Relaxed structures from a DFT study of the gas-phase protolysis MoBr4 + HI → MoBr3I + HBr

They can include metastable forms and fragments. Learned potentials proposed many of the starting structures.

A free molecule (3 Br, 1 I and 1 Mo atoms, triplet), relaxed in ωB97X-D3(BJ):
5
pbc="F F F"
Mo 0.049 0.021 0.047
Br -0.092 2.369 0.208
Br 2.158 -0.637 -0.776
Br -0.41 -0.988 2.128
I -1.705 -0.764 -1.607

A free molecule (3 Br, 1 I and 1 Mo atoms, singlet), relaxed in ωB97X-D3(BJ):
5
pbc="F F F"
Mo -0.054 0.025 -0.033
Br 0.221 2.356 -0.22
Br -1.974 -0.459 1.241
Br -0.158 -0.999 -2.151
I 1.965 -0.923 1.163
